Relaxed point defects in GeSiS4 (I-4)

Each is one defect in a periodic cell, named by the atoms that it adds and removes. Nearby atoms may have rearranged, and its site needn't be the most stable one. Unless it was free, the lattice is the bulk crystal's, which may come from another functional.

One interstitial Ni atom (Ge13NiS52Si13), relaxed in r2SCAN with the lattice free:
79
Lattice="-0.0003 -0.0003 9.0272 -13.8186 -2.7634 -13.5413 2.7634 -13.8193 13.5405" pbc="T T T"
S -12.541 -4.277 -10.206
S -12.335 -6.956 -7.875
S -9.828 -4.088 -7.872
Si -11.085 -2.767 -6.766
S -12.445 -9.524 -5.697
S -9.753 -7.03 -5.674
S -12.411 -4.039 -5.678
Ge -8.297 -2.768 -4.526
S -9.566 -9.72 -3.355
S -12.618 -6.84 -3.373
S -9.554 -4.197 -3.359
Si -8.297 -5.519 -2.252
S -9.641 -12.309 -1.164
S -9.641 -6.772 -1.168
S -6.971 -4.246 -1.164
S -4.041 -1.366 -1.185
Ge -11.079 -11.053 -0.004
Ge -11.086 -5.517 -0.013
Ge -5.516 -5.474 0.018
Ni -2.782 -2.761 -0.002
Ge -0.048 -0.048 0.018
S -6.765 -1.445 1.141
S -9.837 -15.189 1.178
S -9.825 -9.623 1.167
S -6.781 -6.916 1.178
S -4.176 -4.02 1.18
S -1.387 -1.502 1.18
Si -11.076 -13.827 2.255
Si -11.084 -8.286 2.253
Si -5.543 -8.278 2.255
Si -0.061 -2.799 2.277
Si -5.502 -2.723 2.277
S -9.739 -12.568 3.341
S -6.88 -9.536 3.341
S -6.841 -4.009 3.335
S -4.214 -7.026 3.356
S -1.357 -4.061 3.394
S -4.207 -1.46 3.394
Ge -8.308 -13.822 4.512
Ge -8.311 -8.283 4.512
Ge -2.775 -8.276 4.521
Ge -2.782 -2.761 4.511
S -4.082 -4.186 5.629
S -1.481 -1.336 5.629
S -9.572 -15.249 5.679
S -7.053 -12.384 5.672
S -4.029 -9.721 5.676
S -7.047 -6.855 5.679
S -1.534 -6.82 5.688
Si -2.82 -5.482 6.746
Si -8.309 -11.052 6.768
Si -2.776 -11.065 6.761
S -1.523 -4.156 7.843
S -6.978 -15.332 7.859
S -4.113 -12.315 7.857
S -6.978 -9.795 7.864
S -1.455 -9.807 7.868
S -4.098 -6.744 7.882
Ge -5.54 -11.051 9.024
Ge -0.025 -11.065 9.035
Ge -0.069 -5.495 9.005
S -4.283 -15.148 10.18
S -6.794 -12.482 10.195
S -1.266 -12.521 10.201
S -4.288 -9.609 10.183
S 1.229 -9.62 10.19
S -1.296 -6.951 10.187
Si 0.02 -13.859 11.259
Si -5.535 -13.819 11.281
Si -0.024 -8.277 11.275
S -6.866 -15.075 12.38
S -4.173 -12.581 12.358
S 1.298 -12.597 12.395
S -1.346 -9.534 12.381
S 1.312 -7.026 12.371
Ge -2.732 -13.846 13.518
S -1.504 -12.391 14.7
S 1.487 -9.733 14.697
S 1.413 -12.315 16.897
